Relaxed structures: C2/m In2Ge2O7(110) on R-3m NaYS2(0001)

3 cells of In2Ge2O7(110) on 6 of NaYS2(0001), with [1-1-2] along [1-210]; the film is strained by +4.0% and −3.7% in the plane and +0.0% along its normal. The learned potential PET-MAD placed the film on the substrate, for up to three pairs of terminations. DFT then relaxed up to 6 Å on each side of the interface, with the rest of the substrate held and the rest of the film rigid, and the same atoms of each slab alone.

The interface (24 Ge, 24 In, 18 Na, 84 O, 36 S and 18 Y atoms), relaxed in r2SCAN+rVV10:
204
Lattice="-7.9174 0 0 -1.9793 -10.285 0 0 0 56" pbc="T T F"
Na -7.947 -6.874 7.474
Na -2.009 -3.445 7.474
Na -3.988 -0.017 7.474
S -5.954 -8.008 8.823
S -7.933 -4.58 8.823
S -1.995 -1.152 8.823
S -1.971 -7.993 8.884
S -3.95 -4.564 8.884
S -5.93 -1.136 8.884
Y -3.941 -9.134 10.335
Y -5.92 -5.706 10.335
Y -7.899 -2.277 10.335
Y -7.94 -9.155 10.402
Y -2.002 -5.727 10.402
Y -3.981 -2.298 10.402
S -5.917 -10.271 11.877
S -3.982 -6.869 11.879
S -7.897 -6.843 11.877
S -5.961 -3.441 11.879
S -1.959 -3.414 11.877
S -0.023 -0.012 11.879
Na -5.938 -8 13.654
Na -1.979 -8 13.654
Na -7.917 -4.571 13.654
Na -3.959 -4.571 13.654
Na -5.938 -1.143 13.654
Na -1.979 -1.143 13.654
S -7.917 -9.142 15.417
S -3.959 -9.142 15.417
S -5.938 -5.714 15.417
S -1.979 -5.714 15.417
S -7.917 -2.286 15.417
S -3.959 -2.286 15.417
Y -7.917 -6.857 16.932
Y -3.959 -6.857 16.932
Y -5.938 -3.428 16.932
Y -1.979 -3.428 16.932
Y -3.959 0 16.932
Y 0 0 16.932
S -5.938 -8 18.447
S -1.979 -8 18.447
S -7.917 -4.571 18.447
S -3.959 -4.571 18.447
S -5.938 -1.143 18.447
S -1.979 -1.143 18.447
Na -7.917 -9.142 20.21
Na -3.959 -9.142 20.21
Na -5.938 -5.714 20.21
Na -1.979 -5.714 20.21
Na -7.917 -2.286 20.21
Na -3.959 -2.286 20.21
S -5.923 -10.279 21.964
S -1.994 -10.233 22.001
S -7.967 -6.851 22.023
S -3.916 -6.857 22.013
S -5.916 -3.441 21.972
S -1.973 -3.432 22.023
Y -5.934 -7.977 23.479
Y -7.874 -4.556 23.537
Y -3.966 -4.597 23.544
Y -5.956 -1.146 23.451
Y -1.958 -1.118 23.502
Y -2.007 -7.992 23.624
S -7.913 -9.158 24.969
S -5.921 -5.725 24.968
S -3.988 -2.3 24.962
S -7.868 -2.235 24.997
S -4.024 -9.129 25.104
S -1.915 -5.678 25.177
Na -1.946 -3.244 26.36
Na -4.108 -0.13 26.36
Na -7.652 -7.039 26.583
O -6.299 -4.01 28.12
O -9.329 -7.406 28.154
O -2.97 -0.539 28.21
O -5.879 -7.052 28.353
O -2.194 -3.473 28.543
O -6.757 -0.097 28.462
In -4.842 -8.807 28.845
In -6.299 -2.082 28.841
In -1.597 -5.464 28.913
Ge -9.3 -8.87 29.147
Ge -6.087 -5.454 29.1
Ge -2.813 -1.968 29.235
O -3.013 -8.88 29.912
O -7.628 -5.451 30.013
O -4.426 -2.116 29.958
O -4.715 -5.192 30.149
O -8.3 -8.433 30.51
O -1.735 -1.49 30.517
O -5.512 -9.133 30.818
O -6.896 -2.305 30.834
O -2.18 -5.785 30.872
Ge -7.053 -8.907 31.625
Ge -3.76 -5.503 31.577
Ge -0.507 -2.043 31.636
In -3.627 -9.084 32.01
In -8.244 -5.675 32.046
In -4.97 -2.205 32.025
O -4.225 -6.959 32.42
O -0.935 -3.53 32.439
O -5.508 -0.107 32.443
O -3.979 -4.063 32.554
O -7.25 -7.499 32.658
O -0.661 -0.621 32.654
O -5.193 -9.12 33.508
O -2.086 -8.606 33.529
O -1.894 -5.692 33.508
O -6.705 -5.178 33.529
O -6.513 -2.263 33.508
O -3.406 -1.749 33.529
In -5.686 -7.027 34.024
In -2.387 -3.599 34.024
In -7.005 -0.171 34.024
Ge -2.286 -7.119 34.439
Ge -6.905 -3.691 34.439
Ge -3.606 -0.262 34.439
O -3.821 -6.949 35.273
O -8.439 -3.521 35.273
O -5.14 -0.093 35.273
O -8.98 -7.198 35.652
O -5.681 -3.77 35.652
O -2.382 -0.342 35.652
O -6.223 -7.477 36.025
O -2.924 -4.048 36.025
O -7.542 -0.62 36.025
Ge -7.755 -7.304 36.864
Ge -4.456 -3.876 36.864
Ge -1.157 -0.447 36.864
In -4.356 -7.398 37.275
In -1.057 -3.97 37.275
In -5.675 -0.541 37.275
O -3.335 -9.246 37.775
O -8.154 -8.735 37.784
O -7.954 -5.817 37.775
O -4.855 -5.307 37.784
O -4.655 -2.389 37.775
O -1.556 -1.879 37.784
O -5.915 -7.488 38.76
O -2.808 -6.974 38.781
O -2.616 -4.06 38.76
O -7.426 -3.546 38.781
O -7.235 -0.632 38.76
O -4.128 -0.118 38.781
In -1.789 -8.824 39.276
In -6.408 -5.396 39.276
In -3.109 -1.968 39.276
Ge -6.307 -8.916 39.691
Ge -3.008 -5.487 39.691
Ge -7.627 -2.059 39.691
O -7.842 -8.746 40.525
O -4.543 -5.318 40.525
O -1.244 -1.889 40.525
O -5.083 -8.995 40.904
O -1.784 -5.567 40.904
O -6.403 -2.138 40.904
O -2.326 -9.274 41.276
O -6.945 -5.845 41.276
O -3.646 -2.417 41.276
Ge -3.858 -9.101 42.116
Ge -8.477 -5.673 42.116
Ge -5.178 -2.244 42.116
In -8.376 -9.195 42.527
In -5.077 -5.766 42.527
In -1.779 -2.338 42.527
O -4.057 -7.614 43.027
O -8.876 -7.104 43.036
O -8.676 -4.186 43.027
O -5.577 -3.675 43.036
O -5.377 -0.757 43.027
O -2.278 -0.247 43.036
O -6.795 -8.737 43.933
O -3.496 -5.308 43.933
O -8.114 -1.88 43.933
O -1.916 -9.269 44.127
O -6.535 -5.841 44.127
O -3.236 -2.412 44.127
In -2.519 -7.15 44.531
In -7.138 -3.721 44.531
In -3.839 -0.293 44.531
Ge -6.981 -7.317 44.945
Ge -3.682 -3.889 44.945
Ge -0.383 -0.46 44.945
O -8.544 -7.03 45.679
O -5.245 -3.602 45.679
O -1.946 -0.174 45.679
O -5.866 -7.789 46.197
O -2.567 -4.36 46.197
O -7.185 -0.932 46.197
O -3.115 -7.323 46.605
O -7.734 -3.895 46.605
O -4.435 -0.467 46.605
Ge -4.705 -7.371 47.439
Ge -1.406 -3.942 47.439
Ge -6.025 -0.514 47.439
In -9.148 -7.336 47.644
In -5.849 -3.908 47.644
In -2.55 -0.48 47.644
O -8.477 -9.246 48.125
O -5.178 -5.817 48.125
O -1.879 -2.389 48.125
O -4.545 -8.829 48.426
O -1.246 -5.401 48.426
O -5.864 -1.973 48.426

The strained slab of C2/m In2Ge2O7(110) alone (24 Ge, 24 In and 84 O atoms), relaxed in r2SCAN+rVV10:
132
Lattice="-7.9174 0 0 -1.9793 -10.285 0 0 0 33.6" pbc="T T F"
O -1.629 -7.367 6.662
O -6.247 -3.939 6.662
O -2.948 -0.51 6.662
O -5.602 -6.95 6.965
O -2.304 -3.522 6.964
O -6.921 -0.094 6.965
In -4.934 -8.863 7.433
In -1.635 -5.435 7.433
In -6.253 -2.006 7.433
Ge -9.381 -8.827 7.648
Ge -6.083 -5.399 7.648
Ge -2.783 -1.971 7.648
O -3.058 -8.88 8.476
O -7.677 -5.452 8.476
O -4.377 -2.023 8.476
O -8.239 -8.398 8.902
O -4.94 -4.97 8.901
O -1.639 -1.542 8.9
O -5.551 -9.167 9.387
O -2.252 -5.738 9.387
O -6.87 -2.31 9.387
Ge -7.111 -8.888 10.135
Ge -3.812 -5.46 10.135
Ge -0.513 -2.032 10.135
In -3.655 -9.061 10.548
In -8.274 -5.633 10.548
In -4.975 -2.205 10.548
O -4.257 -6.941 10.946
O -0.958 -3.512 10.946
O -5.576 -0.084 10.946
O -7.293 -7.469 11.151
O -3.994 -4.041 11.151
O -0.695 -0.613 11.151
O -5.219 -9.101 12.032
O -1.921 -5.672 12.032
O -6.539 -2.244 12.032
O -2.112 -8.587 12.053
O -6.731 -5.158 12.053
O -3.432 -1.73 12.053
In -5.712 -7.008 12.548
In -2.413 -3.58 12.548
In -7.032 -0.151 12.548
Ge -2.312 -7.1 12.963
Ge -6.931 -3.671 12.963
Ge -3.632 -0.243 12.963
O -3.847 -6.93 13.797
O -8.465 -3.502 13.797
O -5.167 -0.073 13.797
O -9.006 -7.179 14.176
O -5.707 -3.751 14.176
O -2.408 -0.322 14.176
O -6.249 -7.457 14.549
O -2.95 -4.029 14.549
O -7.568 -0.601 14.549
Ge -7.781 -7.285 15.388
Ge -4.482 -3.856 15.388
Ge -1.183 -0.428 15.388
In -4.382 -7.379 15.799
In -1.083 -3.95 15.799
In -5.701 -0.522 15.799
O -3.361 -9.226 16.299
O -8.181 -8.716 16.308
O -7.98 -5.798 16.299
O -4.881 -5.288 16.308
O -4.681 -2.37 16.299
O -1.583 -1.859 16.308
O -5.941 -7.469 17.284
O -2.834 -6.955 17.305
O -2.642 -4.041 17.284
O -7.453 -3.527 17.305
O -7.261 -0.612 17.284
O -4.154 -0.099 17.305
In -1.815 -8.805 17.8
In -6.434 -5.377 17.8
In -3.135 -1.948 17.8
Ge -6.333 -8.897 18.215
Ge -3.034 -5.468 18.215
Ge -7.653 -2.04 18.215
O -7.868 -8.727 19.049
O -4.569 -5.298 19.049
O -1.27 -1.87 19.049
O -5.109 -8.976 19.428
O -1.81 -5.547 19.428
O -6.429 -2.119 19.428
O -2.352 -9.254 19.8
O -6.971 -5.826 19.8
O -3.672 -2.397 19.8
Ge -3.884 -9.082 20.64
Ge -8.503 -5.653 20.64
Ge -5.204 -2.225 20.64
In -8.402 -9.175 21.051
In -5.104 -5.747 21.051
In -1.805 -2.319 21.051
O -4.083 -7.595 21.551
O -8.902 -7.085 21.56
O -8.702 -4.166 21.551
O -5.603 -3.656 21.56
O -5.403 -0.738 21.551
O -2.305 -0.228 21.56
O -6.821 -8.717 22.456
O -3.522 -5.289 22.456
O -8.14 -1.861 22.456
O -1.942 -9.249 22.651
O -6.561 -5.821 22.651
O -3.262 -2.393 22.651
In -2.545 -7.13 23.055
In -7.164 -3.702 23.055
In -3.865 -0.274 23.055
Ge -7.007 -7.298 23.469
Ge -3.708 -3.869 23.469
Ge -0.409 -0.441 23.469
O -8.57 -7.011 24.203
O -5.271 -3.583 24.203
O -1.972 -0.154 24.203
O -5.892 -7.769 24.721
O -2.593 -4.341 24.721
O -7.211 -0.913 24.721
O -3.141 -7.304 25.129
O -7.76 -3.876 25.129
O -4.461 -0.447 25.129
Ge -4.731 -7.351 25.963
Ge -1.432 -3.923 25.963
Ge -6.051 -0.495 25.963
In -9.174 -7.317 26.168
In -5.875 -3.889 26.168
In -2.576 -0.46 26.168
O -8.503 -9.227 26.649
O -5.204 -5.798 26.649
O -1.905 -2.37 26.649
O -4.571 -8.81 26.95
O -1.272 -5.382 26.95
O -5.89 -1.954 26.95
